Relaxed structures from a DFT study of Co(tmeda)Cl2 adsorbed on Si-terminated CoSi2(111)

They can include metastable forms and reference structures, such as a clean host or a free molecule. Learned potentials proposed many of the starting structures, and made any amorphous part.

A slab (C6Cl2Co49H16N2Si96, net moment 2 μB), relaxed in rev-vdW-DF2 with the first 72 atoms held:
171
Lattice="13.1029 0 0 -6.5515 11.3475 0 0 0 30" pbc="T T F"
Si 4.368 0 6
Si 10.919 0 6
Si 1.092 1.891 6
Si 7.643 1.891 6
Si -2.184 3.783 6
Si 4.368 3.783 6
Si 1.092 5.674 6
Si 7.643 5.674 6
Si -2.184 7.565 6
Si 4.368 7.565 6
Si -5.46 9.456 6
Si 1.092 9.456 6
Co 2.184 0 6.772
Co 8.735 0 6.772
Co -1.092 1.891 6.772
Co 5.46 1.891 6.772
Co 2.184 3.783 6.772
Co 8.735 3.783 6.772
Co -1.092 5.674 6.772
Co 5.459 5.674 6.772
Co -4.368 7.565 6.772
Co 2.184 7.565 6.772
Co -1.092 9.456 6.772
Co 5.459 9.456 6.772
Si 0 0 7.544
Si 6.551 0 7.544
Si 3.276 1.891 7.544
Si 9.827 1.891 7.544
Si 0 3.783 7.544
Si 6.551 3.783 7.544
Si -3.276 5.674 7.544
Si 3.276 5.674 7.544
Si 0 7.565 7.544
Si 6.551 7.565 7.544
Si -3.276 9.456 7.544
Si 3.276 9.456 7.544
Si 2.184 0 9.088
Si 8.735 0 9.088
Si -1.092 1.891 9.088
Si 5.46 1.891 9.088
Si 2.184 3.783 9.088
Si 8.735 3.783 9.088
Si -1.092 5.674 9.088
Si 5.459 5.674 9.088
Si -4.368 7.565 9.088
Si 2.184 7.565 9.088
Si -1.092 9.456 9.088
Si 5.459 9.456 9.088
Co 0 0 9.861
Co 6.551 0 9.861
Co 3.276 1.891 9.861
Co 9.827 1.891 9.861
Co 0 3.783 9.861
Co 6.551 3.783 9.861
Co -3.276 5.674 9.861
Co 3.276 5.674 9.861
Co 0 7.565 9.861
Co 6.551 7.565 9.861
Co -3.276 9.456 9.861
Co 3.276 9.456 9.861
Si 4.368 0 10.633
Si 10.919 0 10.633
Si 1.092 1.891 10.633
Si 7.643 1.891 10.633
Si -2.184 3.783 10.633
Si 4.368 3.783 10.633
Si 1.092 5.674 10.633
Si 7.643 5.674 10.633
Si -2.184 7.565 10.633
Si 4.368 7.565 10.633
Si -5.46 9.456 10.633
Si 1.092 9.456 10.633
Si 6.557 0.021 12.188
Si 3.265 1.888 12.183
Si 9.83 1.883 12.189
Si -0.016 3.777 12.187
Si 6.554 3.779 12.183
Si 3.285 5.668 12.178
Si 9.827 5.668 12.181
Si 6.561 7.547 12.185
Si 0.007 7.569 12.18
Si -3.28 9.464 12.182
Si 3.281 9.452 12.183
Si 6.549 11.34 12.182
Co 4.367 0.009 12.938
Co 1.08 1.886 12.936
Co 4.369 3.77 12.931
Co 1.097 5.67 12.925
Co -2.179 7.57 12.921
Co 4.377 7.563 12.939
Co 1.092 9.469 12.93
Co 7.639 9.452 12.935
Co 4.373 11.335 12.942
Co 7.657 1.91 12.972
Co 10.899 3.777 12.967
Co 7.657 5.651 12.961
Si 8.745 0.003 13.722
Si 5.464 1.893 13.726
Si 12.005 1.886 13.726
Si 2.18 3.782 13.698
Si -1.095 5.675 13.683
Si 5.457 5.665 13.71
Si 2.189 7.564 13.679
Si 8.737 7.56 13.698
Si 5.47 9.444 13.735
Si -1.088 9.47 13.704
Si -4.371 11.345 13.721
Si 8.734 3.779 13.8
Si 4.362 0.007 15.25
Si 1.088 1.887 15.247
Si 4.363 3.767 15.238
Si 1.086 5.682 15.241
Si -2.168 7.62 15.215
Si 1.081 9.466 15.239
Si 7.647 1.898 15.292
Si 10.91 3.783 15.281
Si 7.643 5.659 15.27
Si 4.377 7.558 15.258
Si -5.455 9.459 15.252
Si 4.39 11.313 15.252
Co 2.181 0 16.027
Co -1.089 1.889 16.03
Co 5.461 1.888 16.036
Co 2.183 3.789 15.994
Co -1.096 5.692 15.969
Co 5.431 5.658 16.012
Co 2.18 7.579 15.956
Co 8.727 7.566 15.988
Co -1.093 9.477 16.014
Co 2.188 11.33 16.025
Co 5.485 9.423 16.059
Co 8.715 3.758 16.17
Si -3.222 5.775 16.636
Si 9.864 1.802 16.673
Si 3.26 1.899 16.679
Si 0.007 3.796 16.672
Si 3.25 5.681 16.693
Si 0.001 7.574 16.668
Si -3.276 9.448 16.695
Si 3.286 9.447 16.688
Si 0.001 11.341 16.712
Si 6.552 11.341 16.723
Si 6.45 3.799 16.768
Si 6.543 7.493 16.776
Cl 9.315 4.563 18.414
Co 5.895 5.557 18.433
Cl 3.484 6.006 18.886
H 4.674 2.495 19.084
H 7.7 8.36 19.134
H 7.027 2.478 19.248
H 8.613 6.882 19.524
H 5.342 8.492 19.566
H 3.685 3.727 19.914
C 7.845 7.574 19.886
C 4.596 3.125 19.98
N 5.793 3.993 20.06
N 6.568 6.854 20.109
C 6.955 3.079 20.165
H 7.887 3.635 20.289
C 5.551 7.876 20.452
H 4.617 7.405 20.775
H 8.182 8.044 20.83
H 4.545 2.471 20.872
H 6.82 2.399 21.027
H 7.76 5.481 21.155
C 5.706 4.837 21.274
H 4.697 5.274 21.305
C 6.759 5.925 21.252
H 5.933 8.521 21.265
H 5.824 4.214 22.183
H 6.746 6.489 22.205

A slab (C6Cl2Co49H16N2Si96, net moment 1.9 μB), relaxed in rev-vdW-DF2 with the first 72 atoms held:
171
Lattice="13.1029 0 0 -6.5515 11.3475 0 0 0 30" pbc="T T F"
Si 4.368 0 6
Si 10.919 0 6
Si 1.092 1.891 6
Si 7.643 1.891 6
Si -2.184 3.783 6
Si 4.368 3.783 6
Si 1.092 5.674 6
Si 7.643 5.674 6
Si -2.184 7.565 6
Si 4.368 7.565 6
Si -5.46 9.456 6
Si 1.092 9.456 6
Co 2.184 0 6.772
Co 8.735 0 6.772
Co -1.092 1.891 6.772
Co 5.46 1.891 6.772
Co 2.184 3.783 6.772
Co 8.735 3.783 6.772
Co -1.092 5.674 6.772
Co 5.459 5.674 6.772
Co -4.368 7.565 6.772
Co 2.184 7.565 6.772
Co -1.092 9.456 6.772
Co 5.459 9.456 6.772
Si 0 0 7.544
Si 6.551 0 7.544
Si 3.276 1.891 7.544
Si 9.827 1.891 7.544
Si 0 3.783 7.544
Si 6.551 3.783 7.544
Si -3.276 5.674 7.544
Si 3.276 5.674 7.544
Si 0 7.565 7.544
Si 6.551 7.565 7.544
Si -3.276 9.456 7.544
Si 3.276 9.456 7.544
Si 2.184 0 9.088
Si 8.735 0 9.088
Si -1.092 1.891 9.088
Si 5.46 1.891 9.088
Si 2.184 3.783 9.088
Si 8.735 3.783 9.088
Si -1.092 5.674 9.088
Si 5.459 5.674 9.088
Si -4.368 7.565 9.088
Si 2.184 7.565 9.088
Si -1.092 9.456 9.088
Si 5.459 9.456 9.088
Co 0 0 9.861
Co 6.551 0 9.861
Co 3.276 1.891 9.861
Co 9.827 1.891 9.861
Co 0 3.783 9.861
Co 6.551 3.783 9.861
Co -3.276 5.674 9.861
Co 3.276 5.674 9.861
Co 0 7.565 9.861
Co 6.551 7.565 9.861
Co -3.276 9.456 9.861
Co 3.276 9.456 9.861
Si 4.368 0 10.633
Si 10.919 0 10.633
Si 1.092 1.891 10.633
Si 7.643 1.891 10.633
Si -2.184 3.783 10.633
Si 4.368 3.783 10.633
Si 1.092 5.674 10.633
Si 7.643 5.674 10.633
Si -2.184 7.565 10.633
Si 4.368 7.565 10.633
Si -5.46 9.456 10.633
Si 1.092 9.456 10.633
Si 3.274 1.887 12.185
Si 9.823 1.89 12.182
Si 0.001 3.78 12.187
Si 6.553 3.778 12.18
Si 3.28 5.675 12.184
Si 9.823 5.667 12.179
Si -0.003 7.563 12.184
Si 6.549 7.563 12.187
Si -3.284 9.449 12.185
Si 3.273 9.459 12.187
Si -0.005 11.341 12.185
Si 6.547 11.345 12.187
Co 10.915 0.003 12.948
Co 1.092 1.888 12.941
Co 7.64 1.881 12.939
Co 4.367 3.781 12.939
Co 10.92 3.776 12.939
Co 1.099 5.673 12.933
Co 7.64 5.674 12.946
Co -2.19 7.562 12.94
Co 4.366 7.569 12.941
Co 1.088 9.453 12.941
Co 7.638 9.453 12.943
Co -2.192 11.337 12.934
Si 5.458 1.888 13.696
Si 12.011 1.888 13.718
Si 2.181 3.78 13.712
Si 8.73 3.78 13.706
Si -1.095 5.67 13.689
Si 5.458 5.669 13.704
Si 2.183 7.565 13.72
Si 8.736 7.559 13.718
Si -1.093 9.455 13.717
Si 5.459 9.455 13.724
Si -4.37 11.343 13.721
Si 2.183 11.343 13.719
Si 1.1 5.682 15.244
Si -2.19 11.343 15.247
Si 1.093 1.879 15.257
Si 7.651 1.89 15.256
Si 4.356 3.783 15.259
Si 10.907 3.776 15.258
Si 7.642 5.67 15.277
Si -2.182 7.574 15.261
Si 4.362 7.571 15.257
Si -5.456 9.452 15.261
Si 1.096 9.457 15.259
Si 4.37 11.344 15.267
Co 8.74 0.004 16.021
Co 5.457 1.891 15.979
Co 12.006 1.886 16.02
Co 2.177 3.779 16.013
Co 8.722 3.792 16.006
Co -1.097 5.675 15.967
Co 5.451 5.672 15.994
Co 2.181 7.565 16.027
Co 8.742 7.552 16.02
Co -1.088 9.459 16.019
Co 5.463 9.453 16.027
Co -4.366 11.34 16.028
Si -0.005 3.792 16.629
Si 6.543 0.008 16.673
Si 3.28 1.889 16.695
Si 6.543 3.778 16.718
Si 3.27 5.669 16.699
Si -0.008 7.555 16.693
Si 6.552 7.557 16.688
Si -3.271 9.448 16.707
Si 3.277 9.453 16.703
Si -6.549 11.345 16.708
Si 9.829 1.899 16.754
Si -3.267 5.659 16.756
Co 9.045 3.192 18.509
Cl 6.748 3.726 18.939
Cl 9.91 5.31 18.967
H 8.85 0.22 19.189
H -0.649 3.201 19.166
H 11.188 1.429 19.502
H 7.419 1.13 19.743
H -0.215 4.832 19.716
C 8.437 0.816 20.012
C -0.316 3.785 20.037
N 9.29 2.012 20.247
H 0.688 3.405 20.337
C 10.698 1.513 20.485
H 8.396 0.197 20.929
H 10.627 0.488 20.893
N -1.29 3.683 21.109
H 7.706 2.977 21.247
C 8.758 2.73 21.429
C 11.553 2.3 21.473
H -0.601 1.721 21.591
H 9.327 3.654 21.585
H -0.759 5.529 21.943
H 8.812 2.093 22.331
C -0.887 4.483 22.256
H 11.073 2.29 22.463
H 0.072 4.137 22.705
H -1.665 4.447 23.034

A slab (C6Cl2Co49H16N2Si96, net moment 2 μB), relaxed in rev-vdW-DF2 with the first 72 atoms held:
171
Lattice="13.1029 0 0 -6.5515 11.3475 0 0 0 30" pbc="T T F"
Si 4.368 0 6
Si 10.919 0 6
Si 1.092 1.891 6
Si 7.643 1.891 6
Si -2.184 3.783 6
Si 4.368 3.783 6
Si 1.092 5.674 6
Si 7.643 5.674 6
Si -2.184 7.565 6
Si 4.368 7.565 6
Si -5.46 9.456 6
Si 1.092 9.456 6
Co 2.184 0 6.772
Co 8.735 0 6.772
Co -1.092 1.891 6.772
Co 5.46 1.891 6.772
Co 2.184 3.783 6.772
Co 8.735 3.783 6.772
Co -1.092 5.674 6.772
Co 5.459 5.674 6.772
Co -4.368 7.565 6.772
Co 2.184 7.565 6.772
Co -1.092 9.456 6.772
Co 5.459 9.456 6.772
Si 0 0 7.544
Si 6.551 0 7.544
Si 3.276 1.891 7.544
Si 9.827 1.891 7.544
Si 0 3.783 7.544
Si 6.551 3.783 7.544
Si -3.276 5.674 7.544
Si 3.276 5.674 7.544
Si 0 7.565 7.544
Si 6.551 7.565 7.544
Si -3.276 9.456 7.544
Si 3.276 9.456 7.544
Si 2.184 0 9.088
Si 8.735 0 9.088
Si -1.092 1.891 9.088
Si 5.46 1.891 9.088
Si 2.184 3.783 9.088
Si 8.735 3.783 9.088
Si -1.092 5.674 9.088
Si 5.459 5.674 9.088
Si -4.368 7.565 9.088
Si 2.184 7.565 9.088
Si -1.092 9.456 9.088
Si 5.459 9.456 9.088
Co 0 0 9.861
Co 6.551 0 9.861
Co 3.276 1.891 9.861
Co 9.827 1.891 9.861
Co 0 3.783 9.861
Co 6.551 3.783 9.861
Co -3.276 5.674 9.861
Co 3.276 5.674 9.861
Co 0 7.565 9.861
Co 6.551 7.565 9.861
Co -3.276 9.456 9.861
Co 3.276 9.456 9.861
Si 4.368 0 10.633
Si 10.919 0 10.633
Si 1.092 1.891 10.633
Si 7.643 1.891 10.633
Si -2.184 3.783 10.633
Si 4.368 3.783 10.633
Si 1.092 5.674 10.633
Si 7.643 5.674 10.633
Si -2.184 7.565 10.633
Si 4.368 7.565 10.633
Si -5.46 9.456 10.633
Si 1.092 9.456 10.633
Si 6.556 0.002 12.182
Si 13.097 0.005 12.178
Si 3.278 1.884 12.183
Si 9.835 1.906 12.185
Si -0.004 3.784 12.182
Si 6.545 3.774 12.183
Si -3.273 5.673 12.182
Si 3.253 5.665 12.189
Si 0.002 7.569 12.188
Si 6.543 7.564 12.181
Si -3.267 9.445 12.188
Si 3.274 9.459 12.183
Co 10.912 0.006 12.939
Co 1.095 1.895 12.931
Co 7.647 1.891 12.937
Co 4.36 3.776 12.937
Co 7.637 5.67 12.924
Co 4.356 7.556 12.928
Co 1.097 9.466 12.94
Co 7.64 9.459 12.926
Co -2.175 11.341 12.935
Co -2.174 3.802 12.963
Co 1.066 5.673 12.97
Co -2.172 7.55 12.967
Si 8.739 0.014 13.734
Si -1.086 1.89 13.713
Si 5.462 1.889 13.723
Si 2.177 3.783 13.719
Si 8.739 3.784 13.71
Si 5.445 5.668 13.704
Si 2.175 7.57 13.718
Si 8.734 7.559 13.684
Si -1.087 9.454 13.723
Si 5.455 9.458 13.685
Si -4.368 11.342 13.692
Si -1.091 5.673 13.796
Si 4.377 0.001 15.249
Si 1.104 1.889 15.239
Si 7.585 5.66 15.217
Si 4.367 7.557 15.237
Si 7.638 9.447 15.242
Si 10.913 0.007 15.255
Si 7.637 1.895 15.251
Si -2.175 3.788 15.273
Si 4.363 3.773 15.251
Si 1.083 5.674 15.292
Si -2.183 7.555 15.282
Si 1.109 9.491 15.25
Co -1.075 1.865 16.019
Co 5.457 1.889 16.032
Co 2.18 3.781 16.025
Co 8.732 3.774 16.007
Co 5.439 5.663 16.013
Co 2.195 7.576 16.018
Co 8.717 7.55 15.97
Co 5.448 9.45 15.968
Co -1.092 9.457 16.026
Co -4.369 11.341 15.98
Co 8.745 0.035 16.055
Co -1.067 5.666 16.163
Si 9.71 5.67 16.642
Si 6.553 0.002 16.724
Si 3.267 1.877 16.692
Si 6.554 3.786 16.705
Si 3.276 5.678 16.696
Si 0.058 7.638 16.669
Si 6.541 7.563 16.673
Si -3.291 9.453 16.666
Si 3.277 9.468 16.692
Si 6.563 11.318 16.693
Si 9.882 1.921 16.767
Si 0.031 3.683 16.756
Co -1.152 2.327 18.438
Cl -2.064 5.809 18.423
Cl 12.899 0.086 18.902
H 1.559 4.486 19.049
H 8.874 3.034 19.233
H 9.214 0.681 19.254
H 0.051 5.305 19.537
H 1.929 2.171 19.575
C 0.808 4.577 19.845
C 9.863 0.775 20.135
N 10.554 2.086 20.104
C 9.505 3.133 20.127
N 0.189 3.254 20.094
H 9.948 4.133 20.112
H 4.044 11.308 20.116
C 1.301 2.348 20.459
H 0.93 1.383 20.814
H 1.307 4.939 20.765
H 9.245 0.698 21.05
H 8.879 3.019 21.032
H -1.327 4.313 21.079
C -0.757 3.384 21.226
C 11.408 2.198 21.312
H 1.915 2.816 21.252
H 11.979 1.262 21.402
H 10.774 2.285 22.216
H -0.201 3.493 22.179

A slab (C6Cl2Co49H16N2Si96, net moment 2.9 μB), relaxed in rev-vdW-DF2 with the first 72 atoms held:
171
Lattice="13.1029 0 0 -6.5515 11.3475 0 0 0 30" pbc="T T F"
Si 4.368 0 6
Si 10.919 0 6
Si 1.092 1.891 6
Si 7.643 1.891 6
Si -2.184 3.783 6
Si 4.368 3.783 6
Si 1.092 5.674 6
Si 7.643 5.674 6
Si -2.184 7.565 6
Si 4.368 7.565 6
Si -5.46 9.456 6
Si 1.092 9.456 6
Co 2.184 0 6.772
Co 8.735 0 6.772
Co -1.092 1.891 6.772
Co 5.46 1.891 6.772
Co 2.184 3.783 6.772
Co 8.735 3.783 6.772
Co -1.092 5.674 6.772
Co 5.459 5.674 6.772
Co -4.368 7.565 6.772
Co 2.184 7.565 6.772
Co -1.092 9.456 6.772
Co 5.459 9.456 6.772
Si 0 0 7.544
Si 6.551 0 7.544
Si 3.276 1.891 7.544
Si 9.827 1.891 7.544
Si 0 3.783 7.544
Si 6.551 3.783 7.544
Si -3.276 5.674 7.544
Si 3.276 5.674 7.544
Si 0 7.565 7.544
Si 6.551 7.565 7.544
Si -3.276 9.456 7.544
Si 3.276 9.456 7.544
Si 2.184 0 9.088
Si 8.735 0 9.088
Si -1.092 1.891 9.088
Si 5.46 1.891 9.088
Si 2.184 3.783 9.088
Si 8.735 3.783 9.088
Si -1.092 5.674 9.088
Si 5.459 5.674 9.088
Si -4.368 7.565 9.088
Si 2.184 7.565 9.088
Si -1.092 9.456 9.088
Si 5.459 9.456 9.088
Co 0 0 9.861
Co 6.551 0 9.861
Co 3.276 1.891 9.861
Co 9.827 1.891 9.861
Co 0 3.783 9.861
Co 6.551 3.783 9.861
Co -3.276 5.674 9.861
Co 3.276 5.674 9.861
Co 0 7.565 9.861
Co 6.551 7.565 9.861
Co -3.276 9.456 9.861
Co 3.276 9.456 9.861
Si 4.368 0 10.633
Si 10.919 0 10.633
Si 1.092 1.891 10.633
Si 7.643 1.891 10.633
Si -2.184 3.783 10.633
Si 4.368 3.783 10.633
Si 1.092 5.674 10.633
Si 7.643 5.674 10.633
Si -2.184 7.565 10.633
Si 4.368 7.565 10.633
Si -5.46 9.456 10.633
Si 1.092 9.456 10.633
Si 3.274 1.886 12.186
Si 9.826 1.889 12.186
Si -0.002 3.779 12.186
Si 6.549 3.779 12.182
Si 3.274 5.67 12.187
Si 9.825 5.669 12.185
Si -0.001 7.56 12.185
Si 6.548 7.561 12.185
Si -3.279 9.449 12.185
Si 3.274 9.453 12.185
Si -0.002 11.343 12.186
Si 6.55 11.345 12.185
Co 1.091 1.889 12.94
Co 7.642 1.888 12.94
Co 4.366 3.779 12.944
Co 10.917 3.78 12.938
Co 1.091 5.669 12.94
Co 7.642 5.67 12.939
Co -2.184 7.559 12.937
Co 4.364 7.563 12.939
Co 1.09 9.451 12.939
Co 7.64 9.453 12.937
Co -2.188 11.339 12.937
Co 4.367 11.345 12.937
Si 5.458 1.887 13.706
Si 12.009 1.889 13.721
Si 2.182 3.779 13.723
Si 8.729 3.779 13.725
Si -1.093 5.67 13.724
Si 5.459 5.668 13.713
Si -4.368 7.563 13.714
Si 2.182 7.56 13.724
Si -1.092 9.451 13.72
Si 5.458 9.453 13.72
Si -4.37 11.345 13.722
Si 2.183 11.343 13.715
Si 1.09 1.89 15.257
Si 7.64 1.888 15.261
Si 4.372 3.781 15.27
Si 10.914 3.783 15.251
Si 1.091 5.673 15.258
Si 7.644 5.678 15.257
Si -2.179 7.564 15.251
Si 4.367 7.567 15.254
Si 1.092 9.45 15.255
Si -5.461 9.459 15.253
Si -2.187 11.337 15.252
Si 4.372 11.344 15.25
Co -1.093 1.892 16.024
Co 5.458 1.883 15.995
Co 2.18 3.781 16.024
Co 8.716 3.782 16.032
Co -1.092 5.668 16.029
Co 5.465 5.67 16.009
Co -4.364 7.569 16.012
Co 2.185 7.561 16.028
Co -1.093 9.448 16.024
Co 5.458 9.457 16.024
Co -4.37 11.343 16.025
Co 2.186 11.339 16.013
Si 13.1 0 16.711
Si 3.273 1.887 16.694
Si 9.828 1.888 16.663
Si -0.003 3.779 16.714
Si -3.273 5.671 16.675
Si 3.278 5.67 16.7
Si 0.001 7.56 16.713
Si 6.55 7.566 16.688
Si -3.275 9.454 16.711
Si 3.276 9.453 16.712
Si 0 11.339 16.691
Si 6.539 3.775 16.779
H 8.146 5.703 18.928
H 8.259 1.715 19.099
Cl 6.031 3.599 19.157
H 9.438 3.701 19.154
C 8.041 6.299 19.844
H 8.695 7.188 19.764
H 9.653 0.903 19.884
H 6.994 6.618 19.928
C 8.698 1.432 20.064
H 10.837 3.207 20.133
C 9.804 3.602 20.191
H -2.678 5.668 20.319
H 8.003 0.758 20.583
N 8.908 2.64 20.888
C 9.798 4.957 20.887
N 8.406 5.484 21.024
Co 7.198 3.782 21.085
H 10.23 4.875 21.895
H 10.426 1.753 22.093
C 9.442 2.242 22.208
C 8.27 6.303 22.247
H 8.961 7.166 22.216
H 7.238 6.668 22.32
H 8.737 1.547 22.679
H 9.543 3.112 22.867
Cl 6.112 3.494 22.921
H 8.48 5.689 23.131

A slab (C6Cl2Co49H16N2Si96, net moment 2.1 μB), relaxed in rev-vdW-DF2 with the first 72 atoms held:
171
Lattice="13.1029 0 0 -6.5515 11.3475 0 0 0 30" pbc="T T F"
Si 4.368 0 6
Si 10.919 0 6
Si 1.092 1.891 6
Si 7.643 1.891 6
Si -2.184 3.783 6
Si 4.368 3.783 6
Si 1.092 5.674 6
Si 7.643 5.674 6
Si -2.184 7.565 6
Si 4.368 7.565 6
Si -5.46 9.456 6
Si 1.092 9.456 6
Co 2.184 0 6.772
Co 8.735 0 6.772
Co -1.092 1.891 6.772
Co 5.46 1.891 6.772
Co 2.184 3.783 6.772
Co 8.735 3.783 6.772
Co -1.092 5.674 6.772
Co 5.459 5.674 6.772
Co -4.368 7.565 6.772
Co 2.184 7.565 6.772
Co -1.092 9.456 6.772
Co 5.459 9.456 6.772
Si 0 0 7.544
Si 6.551 0 7.544
Si 3.276 1.891 7.544
Si 9.827 1.891 7.544
Si 0 3.783 7.544
Si 6.551 3.783 7.544
Si -3.276 5.674 7.544
Si 3.276 5.674 7.544
Si 0 7.565 7.544
Si 6.551 7.565 7.544
Si -3.276 9.456 7.544
Si 3.276 9.456 7.544
Si 2.184 0 9.088
Si 8.735 0 9.088
Si -1.092 1.891 9.088
Si 5.46 1.891 9.088
Si 2.184 3.783 9.088
Si 8.735 3.783 9.088
Si -1.092 5.674 9.088
Si 5.459 5.674 9.088
Si -4.368 7.565 9.088
Si 2.184 7.565 9.088
Si -1.092 9.456 9.088
Si 5.459 9.456 9.088
Co 0 0 9.861
Co 6.551 0 9.861
Co 3.276 1.891 9.861
Co 9.827 1.891 9.861
Co 0 3.783 9.861
Co 6.551 3.783 9.861
Co -3.276 5.674 9.861
Co 3.276 5.674 9.861
Co 0 7.565 9.861
Co 6.551 7.565 9.861
Co -3.276 9.456 9.861
Co 3.276 9.456 9.861
Si 4.368 0 10.633
Si 10.919 0 10.633
Si 1.092 1.891 10.633
Si 7.643 1.891 10.633
Si -2.184 3.783 10.633
Si 4.368 3.783 10.633
Si 1.092 5.674 10.633
Si 7.643 5.674 10.633
Si -2.184 7.565 10.633
Si 4.368 7.565 10.633
Si -5.46 9.456 10.633
Si 1.092 9.456 10.633
Si 3.272 1.884 12.184
Si 9.824 1.894 12.186
Si -0.001 3.782 12.187
Si 6.548 3.78 12.18
Si 3.275 5.671 12.183
Si 9.825 5.672 12.187
Si 0 7.563 12.187
Si 6.546 7.557 12.18
Si -3.279 9.448 12.184
Si 3.272 9.455 12.187
Si -0.001 11.343 12.186
Si 6.547 11.344 12.185
Co 10.912 0.004 12.935
Co 1.088 1.887 12.941
Co 7.642 1.89 12.941
Co -2.185 3.783 12.942
Co 4.362 3.776 12.934
Co 1.093 5.675 12.945
Co 7.643 5.67 12.942
Co -2.184 7.561 12.942
Co 4.362 7.564 12.939
Co 7.64 9.45 12.939
Co 1.091 9.454 12.945
Co -2.187 11.337 12.933
Si 5.458 1.89 13.699
Si 12.007 1.89 13.721
Si 2.179 3.781 13.709
Si 8.729 3.78 13.711
Si -1.096 5.673 13.723
Si 5.46 5.67 13.71
Si 2.182 7.562 13.723
Si 8.729 7.563 13.711
Si -1.093 9.453 13.723
Si 5.456 9.452 13.697
Si -4.368 11.346 13.71
Si 2.181 11.344 13.72
Si 4.359 3.786 15.247
Si -2.181 11.344 15.248
Si 10.916 0.005 15.251
Si 1.085 1.896 15.26
Si 7.647 1.884 15.262
Si 10.916 3.782 15.259
Si 1.083 5.678 15.262
Si 7.637 5.67 15.269
Si -2.186 7.57 15.259
Si 4.366 7.552 15.256
Si -5.456 9.466 15.259
Si 1.089 9.451 15.264
Co 2.186 0.007 16.008
Co 5.462 1.898 15.986
Co 12.006 1.889 16.026
Co 2.177 3.791 16.005
Co 8.723 3.78 16.006
Co -1.101 5.676 16.026
Co 5.473 5.663 16.018
Co 2.187 7.554 16.029
Co 8.722 7.566 16.006
Co 5.458 9.449 15.98
Co -1.096 9.458 16.029
Co 2.183 11.339 16.023
Si 6.544 0.009 16.7
Si 3.287 1.896 16.664
Si 9.821 1.888 16.702
Si -0.008 3.785 16.695
Si 9.816 5.675 16.686
Si -0.005 7.565 16.708
Si 6.544 7.568 16.743
Si -3.284 9.458 16.702
Si 3.283 9.454 16.683
Si 6.546 11.337 16.691
Si 6.542 3.774 16.775
Si 3.275 5.662 16.754
Co 4.942 5.568 18.411
H 1.19 1.842 18.93
Cl 6.478 3.876 19.03
Cl 6.301 7.44 18.974
H 3.528 2.926 19.078
H 2.326 6.994 19.276
H 2.001 4.749 19.398
H 3.225 0.488 19.681
C 1.079 2.115 20.004
H 0.559 3.082 20.06
C 3.272 3.159 20.145
N 3.733 5.659 20.144
C 3.001 6.953 20.14
H 3.717 7.781 20.065
C 2.708 4.574 20.225
H 0.438 1.359 20.48
C 2.992 0.853 20.708
N 2.361 2.167 20.696
H 4.213 3.082 20.708
H 2.415 7.058 21.071
H 2.319 0.126 21.184
H 2.157 4.687 21.18
H 3.93 0.894 21.28
H 5.262 6.506 21.333
H 5.204 4.73 21.38
C 4.593 5.637 21.353
H 3.967 5.683 22.262
